Relaxed structures from a DFT study of interstitial C at the coincidence interface of Al3Sc(111) with two sheets of graphene

They can include metastable forms and reference structures, such as a clean host or a free molecule. Learned potentials proposed many of the starting structures, and made any amorphous part.

A periodic cell (Al81CSc27), relaxed in r2SCAN+rVV10:
109
Lattice="12.2402 0 0 0 12.2402 0 0 0 12.2402" pbc="T T T"
Al 10.207 0 2.025
Al 12.233 2.027 2.026
Al 4.058 2.053 2.025
Al 8.174 2.053 2.026
Al 2.05 4.06 2.025
Al 6.115 4.078 2.025
Al 10.181 4.06 2.026
Al 4.076 6.117 2.026
Al 8.155 6.12 2.025
Al 12.236 6.119 2.025
Al 2.05 8.177 2.025
Al 6.116 8.159 2.025
Al 10.181 8.178 2.025
Al 4.058 10.184 2.024
Al 8.174 10.184 2.025
Al 12.238 10.211 2.024
Al 2.024 12.237 2.025
Al 6.116 12.239 2.025
C 12.235 12.239 2.025
Al 6.116 2.041 4.06
Al 2.056 2.059 4.099
Al 10.175 2.06 4.099
Sc 4.081 4.083 4.067
Sc 8.149 4.085 4.067
Sc 12.236 4.069 4.065
Al 2.038 6.117 4.061
Al 6.116 6.118 4.065
Al 10.194 6.12 4.061
Sc 4.081 8.152 4.066
Sc 8.15 8.153 4.067
Sc 12.236 8.168 4.065
Al 2.056 10.177 4.099
Al 6.116 10.197 4.06
Al 10.175 10.178 4.1
Sc 4.067 12.238 4.065
Sc 8.165 12.239 4.065
Sc 12.236 12.239 4.191
Al 10.169 -0.001 6.143
Al 4.083 2.041 6.107
Al 8.149 2.041 6.108
Al 12.236 2.065 6.143
Al 2.037 4.086 6.107
Al 6.116 4.083 6.106
Al 10.192 4.087 6.107
Al 4.079 6.119 6.107
Al 8.151 6.118 6.107
Al 12.236 6.118 6.103
Al 2.038 8.151 6.107
Al 6.115 8.154 6.107
Al 10.194 8.151 6.107
Al 4.083 10.196 6.107
Al 8.148 10.196 6.108
Al 12.236 10.172 6.143
Al 2.063 12.239 6.143
Al 6.116 12.238 6.103
Sc 4.093 -0.001 8.145
Al 2.042 2.046 8.145
Al 6.116 2.043 8.145
Al 10.188 2.045 8.145
Sc 4.08 4.082 8.145
Sc 8.152 4.083 8.145
Sc 12.235 4.095 8.146
Al 2.041 6.119 8.145
Al 6.116 6.119 8.145
Al 10.191 6.119 8.145
Sc 12.236 8.142 8.145
Sc 4.079 8.155 8.145
Sc 8.151 8.155 8.146
Al 2.043 10.192 8.145
Al 6.115 10.194 8.145
Al 10.189 10.192 8.145
Sc 8.138 12.238 8.145
Sc 12.236 12.239 8.145
Al 12.236 2.065 10.148
Al 12.236 10.172 10.148
Al 2.062 12.238 10.148
Al 10.168 12.239 10.148
Al 6.115 -0.001 10.187
Al 4.083 2.041 10.183
Al 8.148 2.042 10.183
Al 2.038 4.087 10.183
Al 6.116 4.083 10.184
Al 10.193 4.087 10.184
Al 4.08 6.119 10.183
Al 8.152 6.118 10.184
Al 12.235 6.119 10.187
Al 2.039 8.15 10.183
Al 6.115 8.154 10.184
Al 10.194 8.152 10.183
Al 4.083 10.196 10.183
Al 8.148 10.196 10.183
Sc 12.236 12.239 12.099
Sc 8.165 -0.001 12.226
Al 6.116 2.04 12.23
Al 2.057 2.059 12.19
Al 10.175 2.06 12.192
Sc 4.082 4.084 12.223
Sc 8.15 4.085 12.224
Sc 12.235 4.07 12.226
Al 2.037 6.118 12.229
Al 6.116 6.119 12.225
Al 10.194 6.12 12.23
Sc 4.082 8.152 12.223
Sc 8.15 8.154 12.223
Sc 12.236 8.168 12.225
Al 2.057 10.177 12.191
Al 6.115 10.197 12.23
Al 10.175 10.179 12.191
Sc 4.066 12.239 12.225

A periodic cell (Al54C65Sc18), relaxed in r2SCAN+rVV10 with the first 44 atoms held:
137
Lattice="8.6554 4.9972 0 -8.6554 4.9972 0 0 0 22.6063" pbc="T T T"
C -0.731 1.244 16.466
C 2.155 1.244 16.472
C -2.894 2.493 16.453
C -0.009 2.493 16.47
C 1.433 2.492 16.475
C 4.319 2.493 16.47
C -5.058 3.741 16.466
C -2.172 3.741 16.467
C -0.73 3.742 16.472
C 2.155 3.742 16.477
C 3.598 3.743 16.466
C 6.482 3.743 16.467
C -7.221 4.992 16.475
C -4.337 4.991 16.477
C -2.893 4.991 16.479
C -0.01 4.992 16.477
C 1.433 4.992 16.479
C 4.319 4.992 16.453
C 5.761 4.992 16.453
C 8.646 4.992 16.477
C -5.058 6.242 16.475
C -2.172 6.242 16.477
C -0.73 6.241 16.475
C 2.155 6.242 16.467
C 3.598 6.241 16.453
C 6.482 6.241 16.453
C -2.894 7.49 16.472
C -0.008 7.489 16.477
C 1.434 7.49 16.472
C 4.319 7.49 16.453
C -0.73 8.739 16.479
C 2.155 8.739 16.47
Al -2.2 2.061 20.087
Al 0.738 2.064 20.078
Al -6.503 4.604 20.078
Al -0.728 4.604 20.079
Al 5.04 4.607 20.087
Al -5.081 7.057 20.078
Al -2.149 7.057 20.079
Al 0.686 7.061 20.079
Al 3.625 7.058 20.087
Sc -3.615 4.575 20.22
Sc 2.155 4.575 20.22
Sc 7.925 4.575 20.22
Al -0.735 1.254 2.298
Sc 2.159 1.254 2.296
Al -5.064 3.754 2.31
Al -2.186 3.755 2.3
Al 0.714 3.755 2.301
Al 3.591 3.754 2.308
Al 6.475 3.756 2.307
Al -3.614 6.251 2.31
Sc -0.735 6.255 2.299
Al 2.144 6.251 2.311
Sc 5.026 6.252 2.297
Al 0.708 8.755 2.305
Al -2.197 2.084 4.628
Al 0.724 2.084 4.628
Al -0.737 4.594 4.633
Al 3.61 2.089 4.67
Al -6.503 4.589 4.666
Sc -3.609 4.586 4.695
Sc 2.135 4.586 4.695
Al 5.029 4.59 4.668
Sc 7.918 4.603 4.675
Al -2.158 7.096 4.671
Al 0.686 7.096 4.67
Al 3.574 7.085 4.671
Sc -0.738 2.889 6.929
Al -3.661 2.934 7.037
Al 2.186 2.934 7.038
Sc 5.055 2.93 7.012
Sc 2.125 7.928 7.011
Al 0.694 0.419 7.058
Al -5.024 5.407 7.099
Al -2.174 5.443 7.088
Al 0.7 5.444 7.091
Al 3.548 5.409 7.099
Al 6.485 5.416 7.06
Al -0.737 7.991 7.076
C -0.739 4.62 8.299
Sc 2.134 1.324 9.355
Sc 5.042 6.322 9.355
Al -0.739 1.3 9.518
Al -5.07 3.826 9.505
Al -2.211 3.774 9.465
Al 0.732 3.772 9.466
Al 3.589 3.828 9.501
Al 6.498 3.889 9.51
Sc -0.74 6.385 9.505
Al 0.678 8.887 9.507
Al -3.676 6.289 9.577
Al 2.198 6.29 9.574
C 0.09 0.18 13.141
C -2.072 1.43 13.13
C 0.811 1.43 13.132
C 2.254 1.43 13.123
C -4.238 2.681 13.127
C -1.351 2.679 13.139
C 0.09 2.68 13.14
C 2.976 2.68 13.129
C 4.418 2.68 13.136
C -6.402 3.929 13.14
C -3.516 3.929 13.134
C -2.074 3.928 13.138
C 0.812 3.928 13.142
C 2.254 3.929 13.139
C 5.14 3.928 13.134
C 6.582 3.929 13.14
C -5.679 5.177 13.13
C -4.237 5.178 13.136
C -1.352 5.177 13.141
C 0.091 5.178 13.145
C 2.975 5.178 13.137
C 4.417 5.177 13.127
C 7.304 5.178 13.139
C -3.516 6.427 13.138
C -2.074 6.428 13.143
C 0.812 6.427 13.149
C 2.254 6.428 13.143
C 5.14 6.427 13.119
C -1.352 7.677 13.146
C 0.091 7.677 13.15
C 2.975 7.677 13.138
C 0.812 8.926 13.145
Al 0.733 0.432 22.516
Al -3.619 2.888 22.517
Al 2.153 2.888 22.516
Al -5.08 5.426 22.517
Al -2.152 5.428 22.515
Al 0.688 5.427 22.515
Al 3.614 5.426 22.517
Al 6.458 5.428 22.516
Al -0.733 7.886 22.517
Sc -0.733 2.916 22.576
Sc 5.038 2.915 22.577
Sc 2.152 7.912 22.577

A periodic cell (Al54C65Sc18), relaxed in r2SCAN+rVV10 with the first 44 atoms held:
137
Lattice="8.6554 4.9972 0 -8.6554 4.9972 0 0 0 22.6063" pbc="T T T"
C -0.731 1.244 16.466
C 2.155 1.244 16.472
C -2.894 2.493 16.453
C -0.009 2.493 16.47
C 1.433 2.492 16.475
C 4.319 2.493 16.47
C -5.058 3.741 16.466
C -2.172 3.741 16.467
C -0.73 3.742 16.472
C 2.155 3.742 16.477
C 3.598 3.743 16.466
C 6.482 3.743 16.467
C -7.221 4.992 16.475
C -4.337 4.991 16.477
C -2.893 4.991 16.479
C -0.01 4.992 16.477
C 1.433 4.992 16.479
C 4.319 4.992 16.453
C 5.761 4.992 16.453
C 8.646 4.992 16.477
C -5.058 6.242 16.475
C -2.172 6.242 16.477
C -0.73 6.241 16.475
C 2.155 6.242 16.467
C 3.598 6.241 16.453
C 6.482 6.241 16.453
C -2.894 7.49 16.472
C -0.008 7.489 16.477
C 1.434 7.49 16.472
C 4.319 7.49 16.453
C -0.73 8.739 16.479
C 2.155 8.739 16.47
Al -2.2 2.061 20.087
Al 0.738 2.064 20.078
Al -6.503 4.604 20.078
Al -0.728 4.604 20.079
Al 5.04 4.607 20.087
Al -5.081 7.057 20.078
Al -2.149 7.057 20.079
Al 0.686 7.061 20.079
Al 3.625 7.058 20.087
Sc -3.615 4.575 20.22
Sc 2.155 4.575 20.22
Sc 7.925 4.575 20.22
Al -0.731 1.254 2.312
Sc 2.148 1.257 2.3
Al -5.058 3.755 2.302
Al -2.181 3.754 2.309
Al 0.703 3.756 2.308
Al 3.592 3.756 2.307
Al 6.475 3.753 2.311
Al 2.148 6.25 2.299
Al -3.628 6.25 2.312
Sc -0.746 6.251 2.298
Sc 5.043 6.25 2.298
Al 0.697 8.752 2.301
Al -6.51 4.593 4.635
Al 0.686 7.08 4.63
Al 3.606 7.08 4.63
Al -2.163 2.088 4.672
Al 0.724 2.097 4.673
Al 3.568 2.098 4.673
Sc -3.638 4.586 4.697
Al -0.744 4.589 4.669
Sc 2.146 4.602 4.676
Al 5.034 4.587 4.668
Sc 7.928 4.585 4.697
Al -2.199 7.084 4.673
Sc 2.143 7.885 6.931
Al -3.589 2.933 7.04
Sc -0.72 2.929 7.015
Sc 5.007 2.93 7.014
Al -0.779 7.929 7.039
Al 0.707 0.446 7.09
Al 2.144 2.992 7.079
Al -5.074 5.443 7.093
Al -2.227 5.407 7.103
Al 0.711 5.415 7.062
Al 3.576 5.415 7.059
Al 6.513 5.406 7.102
C -6.514 4.62 8.301
Sc -0.733 6.32 9.358
Sc 5.014 6.32 9.358
Sc 2.139 1.386 9.511
Al -5.044 3.769 9.464
Al -2.186 3.828 9.513
Al 6.465 3.825 9.514
Al 0.724 3.887 9.513
Al 3.556 3.887 9.504
Al 2.142 6.296 9.53
Al 0.67 8.768 9.465
Al -0.797 1.291 9.572
Al -3.578 6.289 9.582
C 0.071 0.093 13.137
C -2.091 1.344 13.127
C 0.792 1.343 13.122
C 2.236 1.344 13.11
C -4.257 2.594 13.122
C -1.37 2.593 13.134
C 0.071 2.594 13.133
C 2.958 2.594 13.119
C 4.401 2.593 13.131
C -6.42 3.841 13.132
C -3.534 3.842 13.13
C -2.092 3.842 13.137
C 0.793 3.843 13.138
C 2.235 3.843 13.133
C 5.122 3.842 13.133
C 6.563 3.842 13.141
C -5.697 5.09 13.118
C -4.255 5.091 13.13
C -1.37 5.092 13.148
C 0.072 5.092 13.149
C 2.957 5.091 13.134
C 4.399 5.09 13.125
C 7.285 5.091 13.138
C -3.534 6.34 13.136
C -2.092 6.341 13.148
C 0.793 6.341 13.148
C 2.236 6.341 13.139
C 5.121 6.34 13.116
C -1.37 7.59 13.149
C 2.957 7.59 13.133
C 0.793 8.839 13.142
C 0.072 7.59 13.151
Al 0.732 0.431 22.515
Al -3.619 2.888 22.518
Al 2.152 2.888 22.517
Al -5.083 5.427 22.515
Al -2.157 5.426 22.517
Al 0.687 5.428 22.516
Al 3.616 5.428 22.517
Al 6.46 5.426 22.519
Al -0.735 7.884 22.517
Sc -0.733 2.915 22.578
Sc 5.037 2.914 22.578
Sc 2.151 7.913 22.577

A periodic cell (Al54C65Sc18), relaxed in r2SCAN+rVV10 with the first 44 atoms held:
137
Lattice="8.6554 4.9972 0 -8.6554 4.9972 0 0 0 22.6063" pbc="T T T"
C -0.731 1.244 16.466
C 2.155 1.244 16.472
C -2.894 2.493 16.453
C -0.009 2.493 16.47
C 1.433 2.492 16.475
C 4.319 2.493 16.47
C -5.058 3.741 16.466
C -2.172 3.741 16.467
C -0.73 3.742 16.472
C 2.155 3.742 16.477
C 3.598 3.743 16.466
C 6.482 3.743 16.467
C -7.221 4.992 16.475
C -4.337 4.991 16.477
C -2.893 4.991 16.479
C -0.01 4.992 16.477
C 1.433 4.992 16.479
C 4.319 4.992 16.453
C 5.761 4.992 16.453
C 8.646 4.992 16.477
C -5.058 6.242 16.475
C -2.172 6.242 16.477
C -0.73 6.241 16.475
C 2.155 6.242 16.467
C 3.598 6.241 16.453
C 6.482 6.241 16.453
C -2.894 7.49 16.472
C -0.008 7.489 16.477
C 1.434 7.49 16.472
C 4.319 7.49 16.453
C -0.73 8.739 16.479
C 2.155 8.739 16.47
Al -2.2 2.061 20.087
Al 0.738 2.064 20.078
Al -6.503 4.604 20.078
Al -0.728 4.604 20.079
Al 5.04 4.607 20.087
Al -5.081 7.057 20.078
Al -2.149 7.057 20.079
Al 0.686 7.061 20.079
Al 3.625 7.058 20.087
Sc -3.615 4.575 20.22
Sc 2.155 4.575 20.22
Sc 7.925 4.575 20.22
Al -0.734 1.251 2.302
Sc 2.154 1.251 2.298
Al -5.059 3.753 2.314
Al -2.183 3.762 2.304
Al 0.709 3.758 2.3
Al 3.59 3.753 2.308
Al 6.476 3.762 2.314
Al -3.621 6.255 2.311
Sc -0.738 6.263 2.299
Al 2.146 6.256 2.307
Sc 5.032 6.254 2.301
Al 0.705 8.754 2.31
Al -2.182 2.092 4.635
Al 0.721 2.083 4.63
Al -0.739 4.611 4.632
Al 3.595 2.092 4.668
Al -6.497 4.578 4.673
Sc -3.611 4.585 4.698
Sc 2.138 4.588 4.674
Al 5.017 4.607 4.673
Sc 7.915 4.607 4.697
Al -2.188 7.11 4.671
Al 0.706 7.098 4.668
Al 3.594 7.072 4.673
Sc -0.704 2.951 6.932
Sc 5.02 2.948 7.014
Al -7.938 5.396 7.041
Al -2.205 5.458 7.04
Sc 2.153 7.909 7.014
Al -3.634 2.924 7.095
Al 2.152 2.95 7.06
Al -5.029 5.404 7.103
Al 0.72 5.423 7.062
Al 3.536 5.397 7.079
Al 6.458 5.425 7.096
Al -0.743 7.979 7.101
C -2.205 2.088 8.303
Sc 2.09 1.254 9.359
Sc -0.784 6.23 9.354
Al -0.729 1.241 9.459
Al 3.465 3.732 9.499
Al -2.208 3.791 9.463
Al 0.673 3.754 9.53
Al -3.679 6.241 9.511
Al 2.051 6.186 9.506
Sc 4.926 6.209 9.514
Al 0.647 8.733 9.508
Al -5.113 3.796 9.569
Al -2.178 8.709 9.578
C 0.081 0.132 13.137
C -2.08 1.382 13.117
C 0.802 1.382 13.124
C 2.245 1.382 13.121
C -4.247 2.633 13.123
C -1.36 2.632 13.128
C 0.081 2.632 13.131
C 2.968 2.632 13.127
C 4.409 2.631 13.135
C -6.411 3.88 13.142
C -3.524 3.881 13.134
C -2.083 3.881 13.136
C 0.803 3.88 13.136
C 2.245 3.881 13.134
C 5.131 3.879 13.131
C 6.573 3.88 13.141
C -5.688 5.129 13.131
C -4.246 5.13 13.138
C -1.361 5.13 13.145
C 0.081 5.13 13.146
C 2.966 5.129 13.132
C 4.408 5.128 13.118
C 7.296 5.129 13.133
C -3.525 6.379 13.14
C -2.082 6.379 13.149
C 2.245 6.379 13.142
C 5.131 6.379 13.107
C 2.966 7.628 13.137
C 0.803 8.877 13.147
C 0.803 6.379 13.152
C -1.36 7.628 13.153
C 0.081 7.628 13.156
Al 0.731 0.432 22.516
Al -3.617 2.891 22.519
Al 2.153 2.888 22.518
Al -5.079 5.428 22.518
Al -2.154 5.43 22.517
Al 0.688 5.431 22.516
Al 3.615 5.429 22.517
Al 6.46 5.43 22.516
Al -0.733 7.891 22.52
Sc -0.732 2.918 22.579
Sc 5.038 2.919 22.58
Sc 2.153 7.917 22.579

A periodic cell (Al54C65Sc18), relaxed in r2SCAN+rVV10 with the first 44 atoms held:
137
Lattice="8.6554 4.9972 0 -8.6554 4.9972 0 0 0 22.6063" pbc="T T T"
C -0.731 1.244 16.466
C 2.155 1.244 16.472
C -2.894 2.493 16.453
C -0.009 2.493 16.47
C 1.433 2.492 16.475
C 4.319 2.493 16.47
C -5.058 3.741 16.466
C -2.172 3.741 16.467
C -0.73 3.742 16.472
C 2.155 3.742 16.477
C 3.598 3.743 16.466
C 6.482 3.743 16.467
C -7.221 4.992 16.475
C -4.337 4.991 16.477
C -2.893 4.991 16.479
C -0.01 4.992 16.477
C 1.433 4.992 16.479
C 4.319 4.992 16.453
C 5.761 4.992 16.453
C 8.646 4.992 16.477
C -5.058 6.242 16.475
C -2.172 6.242 16.477
C -0.73 6.241 16.475
C 2.155 6.242 16.467
C 3.598 6.241 16.453
C 6.482 6.241 16.453
C -2.894 7.49 16.472
C -0.008 7.489 16.477
C 1.434 7.49 16.472
C 4.319 7.49 16.453
C -0.73 8.739 16.479
C 2.155 8.739 16.47
Al -2.2 2.061 20.087
Al 0.738 2.064 20.078
Al -6.503 4.604 20.078
Al -0.728 4.604 20.079
Al 5.04 4.607 20.087
Al -5.081 7.057 20.078
Al -2.149 7.057 20.079
Al 0.686 7.061 20.079
Al 3.625 7.058 20.087
Sc -3.615 4.575 20.22
Sc 2.155 4.575 20.22
Sc 7.925 4.575 20.22
Al -0.735 1.259 2.321
Sc 2.148 1.254 2.305
Al -2.173 3.748 2.321
Al 0.702 3.748 2.322
Al -5.059 3.754 2.304
Al 3.586 3.754 2.304
Al 6.481 3.756 2.304
Al -3.619 6.246 2.303
Sc -0.734 6.247 2.306
Al 2.149 6.247 2.303
Sc 5.036 6.252 2.306
Al 0.702 8.753 2.303
Al -2.167 2.099 4.689
Al 0.692 2.097 4.689
Al 3.586 2.088 4.663
Al -6.509 4.592 4.663
Sc -3.628 4.591 4.675
Al -0.737 4.572 4.69
Sc 2.152 4.592 4.676
Al 5.033 4.593 4.666
Sc 7.918 4.582 4.676
Al -2.175 7.083 4.664
Al 0.702 7.083 4.661
Al 3.595 7.086 4.662
Sc 5.032 2.924 6.979
Sc 2.146 7.922 6.975
Al 0.701 0.406 7.051
Al -3.64 2.938 7.056
Al 2.162 2.938 7.055
Al -5.042 5.408 7.073
Al -2.201 5.432 7.06
Al 0.722 5.433 7.059
Al 3.563 5.407 7.075
Al 6.475 5.403 7.054
Al -0.739 7.958 7.08
Sc -0.738 2.922 7.178
Al -0.741 0.964 9.438
Sc 2.12 1.278 9.377
Al -2.423 3.899 9.447
Al 0.948 3.905 9.449
Sc -0.742 6.239 9.38
Sc 5.051 6.272 9.378
Al -5.105 3.775 9.516
Al 3.624 3.776 9.514
Al -3.66 6.284 9.528
Al 2.181 6.286 9.524
Al -2.189 8.711 9.526
Al 0.707 8.714 9.521
C -0.735 2.912 9.619
C 0.099 0.26 13.121
C -2.063 1.511 13.108
C 0.82 1.51 13.108
C 2.264 1.51 13.105
C -4.229 2.761 13.113
C -1.342 2.759 13.115
C 0.099 2.76 13.116
C 2.986 2.76 13.115
C 4.428 2.76 13.125
C -6.392 4.008 13.128
C -3.506 4.009 13.118
C -2.064 4.008 13.116
C 0.821 4.008 13.118
C 2.263 4.009 13.121
C 5.15 4.008 13.123
C 6.591 4.008 13.129
C -5.67 5.257 13.116
C -4.228 5.258 13.122
C -1.343 5.257 13.119
C 0.1 5.258 13.122
C 2.985 5.258 13.122
C 4.427 5.257 13.112
C 7.313 5.257 13.119
C -3.506 6.507 13.126
C -2.064 6.508 13.13
C 0.822 6.507 13.135
C 2.263 6.507 13.13
C 5.149 6.507 13.101
C -1.342 7.756 13.136
C 0.1 7.756 13.14
C 2.985 7.756 13.127
C 0.821 9.005 13.133
Al 0.73 0.433 22.519
Al -3.615 2.887 22.522
Al 2.149 2.887 22.521
Al -5.081 5.426 22.519
Al -2.15 5.426 22.518
Al 0.688 5.425 22.519
Al 3.615 5.427 22.519
Al 6.461 5.429 22.52
Al -0.733 7.886 22.521
Sc -0.732 2.915 22.593
Sc 5.038 2.915 22.575
Sc 2.153 7.913 22.575

A periodic cell (Al54C65Sc18), relaxed in r2SCAN+rVV10 with the first 44 atoms held:
137
Lattice="8.6554 4.9972 0 -8.6554 4.9972 0 0 0 22.6063" pbc="T T T"
C -0.731 1.244 16.466
C 2.155 1.244 16.472
C -2.894 2.493 16.453
C -0.009 2.493 16.47
C 1.433 2.492 16.475
C 4.319 2.493 16.47
C -5.058 3.741 16.466
C -2.172 3.741 16.467
C -0.73 3.742 16.472
C 2.155 3.742 16.477
C 3.598 3.743 16.466
C 6.482 3.743 16.467
C -7.221 4.992 16.475
C -4.337 4.991 16.477
C -2.893 4.991 16.479
C -0.01 4.992 16.477
C 1.433 4.992 16.479
C 4.319 4.992 16.453
C 5.761 4.992 16.453
C 8.646 4.992 16.477
C -5.058 6.242 16.475
C -2.172 6.242 16.477
C -0.73 6.241 16.475
C 2.155 6.242 16.467
C 3.598 6.241 16.453
C 6.482 6.241 16.453
C -2.894 7.49 16.472
C -0.008 7.489 16.477
C 1.434 7.49 16.472
C 4.319 7.49 16.453
C -0.73 8.739 16.479
C 2.155 8.739 16.47
Al -2.2 2.061 20.087
Al 0.738 2.064 20.078
Al -6.503 4.604 20.078
Al -0.728 4.604 20.079
Al 5.04 4.607 20.087
Al -5.081 7.057 20.078
Al -2.149 7.057 20.079
Al 0.686 7.061 20.079
Al 3.625 7.058 20.087
Sc -3.615 4.575 20.22
Sc 2.155 4.575 20.22
Sc 7.925 4.575 20.22
Al -0.736 1.244 2.301
Sc 2.147 1.247 2.301
Al 6.473 3.745 2.314
Al -5.06 3.754 2.335
Al -2.184 3.755 2.316
Al 0.702 3.751 2.314
Al 3.584 3.755 2.301
Al -3.62 6.244 2.317
Sc 5.031 6.249 2.303
Sc -0.728 6.252 2.318
Al 2.151 6.253 2.316
Al 0.708 8.748 2.317
Al -2.17 2.083 4.647
Al 3.591 2.099 4.645
Al 0.715 2.073 4.66
Al -6.501 4.58 4.695
Sc -3.601 4.601 4.73
Al -0.734 4.588 4.68
Sc 2.138 4.593 4.675
Al 5.023 4.599 4.658
Sc 7.914 4.576 4.675
Al -2.177 7.086 4.68
Al 0.721 7.096 4.708
Al 3.589 7.096 4.695
Al -3.579 2.845 7.007
Sc -0.72 2.877 6.974
Al 2.127 2.966 7.049
Sc 4.998 2.967 6.972
Al 6.495 5.389 7.047
Al -5.12 5.503 7.003
Al -7.989 5.378 7.059
Al 0.677 5.422 7.093
Al 3.53 5.415 7.062
Al -0.758 7.905 7.096
Sc 2.214 7.963 7.141
Al -2.324 5.342 7.27
Al -4.512 4.081 9.328
Sc 2.102 1.248 9.35
Al 0.768 3.776 9.429
Al 6.516 3.809 9.429
C -2.697 5.133 9.397
Sc 4.995 6.233 9.353
Al -0.745 1.091 9.479
Al 3.437 3.844 9.481
Sc -0.855 6.195 9.485
Al 2.089 6.211 9.507
Al 0.626 8.736 9.504
Al -1.918 3.401 9.657
Al -3.806 6.672 9.659
C 0.055 0.091 13.12
C -2.108 1.34 13.111
C 0.776 1.341 13.109
C 2.219 1.341 13.099
C -4.273 2.591 13.095
C -1.386 2.589 13.114
C 0.055 2.59 13.119
C 2.941 2.591 13.112
C 4.383 2.591 13.115
C -6.437 3.839 13.105
C -3.551 3.84 13.101
C -2.109 3.839 13.108
C 0.778 3.839 13.124
C 2.219 3.839 13.123
C 5.106 3.839 13.118
C 6.547 3.84 13.125
C -5.714 5.087 13.096
C -4.272 5.088 13.101
C -1.386 5.088 13.114
C 0.056 5.088 13.126
C 2.941 5.088 13.118
C 4.382 5.087 13.108
C 7.269 5.088 13.122
C -3.551 6.338 13.108
C -2.108 6.338 13.115
C 0.777 6.338 13.128
C 2.219 6.337 13.117
C 5.105 6.337 13.096
C -1.386 7.588 13.127
C 0.055 7.587 13.129
C 2.941 7.587 13.104
C 0.777 8.836 13.119
Al 0.734 0.427 22.517
Al -3.616 2.891 22.525
Al 2.152 2.884 22.517
Al -5.076 5.424 22.523
Al -2.149 5.429 22.52
Al 0.691 5.427 22.525
Al 3.617 5.428 22.517
Al 6.458 5.424 22.517
Al -0.732 7.885 22.526
Sc -0.733 2.913 22.582
Sc 5.037 2.912 22.582
Sc 2.156 7.914 22.595

A periodic cell (Al54C64Sc18), relaxed in r2SCAN+rVV10 with the first 44 atoms held:
136
Lattice="8.6554 4.9972 0 -8.6554 4.9972 0 0 0 22.6063" pbc="T T T"
C -0.731 1.244 16.466
C 2.155 1.244 16.472
C -2.894 2.493 16.453
C -0.009 2.493 16.47
C 1.433 2.492 16.475
C 4.319 2.493 16.47
C -5.058 3.741 16.466
C -2.172 3.741 16.467
C -0.73 3.742 16.472
C 2.155 3.742 16.477
C 3.598 3.743 16.466
C 6.482 3.743 16.467
C -7.221 4.992 16.475
C -4.337 4.991 16.477
C -2.893 4.991 16.479
C -0.01 4.992 16.477
C 1.433 4.992 16.479
C 4.319 4.992 16.453
C 5.761 4.992 16.453
C 8.646 4.992 16.477
C -5.058 6.242 16.475
C -2.172 6.242 16.477
C -0.73 6.241 16.475
C 2.155 6.242 16.467
C 3.598 6.241 16.453
C 6.482 6.241 16.453
C -2.894 7.49 16.472
C -0.008 7.489 16.477
C 1.434 7.49 16.472
C 4.319 7.49 16.453
C -0.73 8.739 16.479
C 2.155 8.739 16.47
Al -2.2 2.061 20.087
Al 0.738 2.064 20.078
Al -6.503 4.604 20.078
Al -0.728 4.604 20.079
Al 5.04 4.607 20.087
Al -5.081 7.057 20.078
Al -2.149 7.057 20.079
Al 0.686 7.061 20.079
Al 3.625 7.058 20.087
Sc -3.615 4.575 20.22
Sc 2.155 4.575 20.22
Sc 7.925 4.575 20.22
Al -0.735 1.254 2.308
Sc 2.15 1.254 2.303
Al -5.062 3.754 2.309
Al -2.18 3.754 2.308
Al 0.709 3.754 2.309
Al 3.59 3.754 2.308
Al 6.478 3.753 2.309
Al -3.62 6.251 2.308
Sc -0.735 6.251 2.302
Al 2.15 6.251 2.308
Sc 5.036 6.251 2.303
Al 0.705 8.752 2.307
Al -2.18 2.091 4.668
Al 0.709 2.09 4.669
Al 3.59 2.091 4.668
Al -6.507 4.59 4.669
Sc -3.622 4.59 4.674
Al -0.737 4.59 4.668
Sc 2.148 4.59 4.674
Al 5.034 4.59 4.669
Sc 7.918 4.59 4.674
Al -2.177 7.087 4.669
Al 0.705 7.088 4.667
Al 3.594 7.087 4.669
Sc -0.739 2.928 7.003
Sc 5.031 2.928 7.003
Sc 2.146 7.925 7.002
Al 0.681 0.416 7.065
Al -3.624 2.957 7.063
Al 2.146 2.957 7.064
Al -5.046 5.414 7.065
Al -2.204 5.413 7.064
Al 0.724 5.414 7.064
Al 3.567 5.413 7.064
Al 6.494 5.415 7.064
Al -0.739 7.954 7.063
Sc 2.144 1.269 9.362
Sc -0.742 6.266 9.361
Sc 5.029 6.266 9.361
Al -0.741 1.24 9.504
Al -5.043 3.781 9.504
Al -2.21 3.782 9.496
Al 0.727 3.781 9.505
Al 3.561 3.781 9.505
Al 6.499 3.782 9.497
Al -3.627 6.237 9.506
Al 2.144 6.237 9.497
Al 0.675 8.778 9.502
C -0.81 1.196 13.136
C 0.632 1.196 13.144
C -2.974 2.446 13.119
C -1.531 2.445 13.128
C 1.354 2.445 13.143
C 2.796 2.445 13.141
C -5.138 3.695 13.134
C -3.696 3.695 13.129
C -0.81 3.694 13.129
C 0.632 3.695 13.134
C 3.517 3.695 13.132
C 4.959 3.694 13.127
C -7.302 4.944 13.145
C -5.86 4.944 13.143
C -2.975 4.944 13.13
C -1.532 4.943 13.121
C 1.354 4.944 13.131
C 2.796 4.944 13.129
C 5.682 4.943 13.12
C 7.124 4.944 13.131
C -5.138 6.193 13.141
C -3.696 6.193 13.133
C -0.81 6.193 13.114
C 0.633 6.193 13.122
C 3.516 6.193 13.12
C 4.96 6.193 13.11
C -2.975 7.442 13.128
C -1.532 7.444 13.121
C 1.354 7.443 13.131
C 2.796 7.443 13.129
C -0.81 8.692 13.132
C 0.632 8.692 13.137
Al 0.732 0.431 22.518
Al -3.618 2.888 22.52
Al 2.152 2.887 22.519
Al -5.081 5.427 22.518
Al -2.153 5.428 22.518
Al 0.689 5.427 22.518
Al 3.617 5.428 22.518
Al 6.46 5.427 22.519
Al -0.733 7.884 22.519
Sc -0.732 2.916 22.58
Sc 5.038 2.916 22.58
Sc 2.152 7.913 22.58
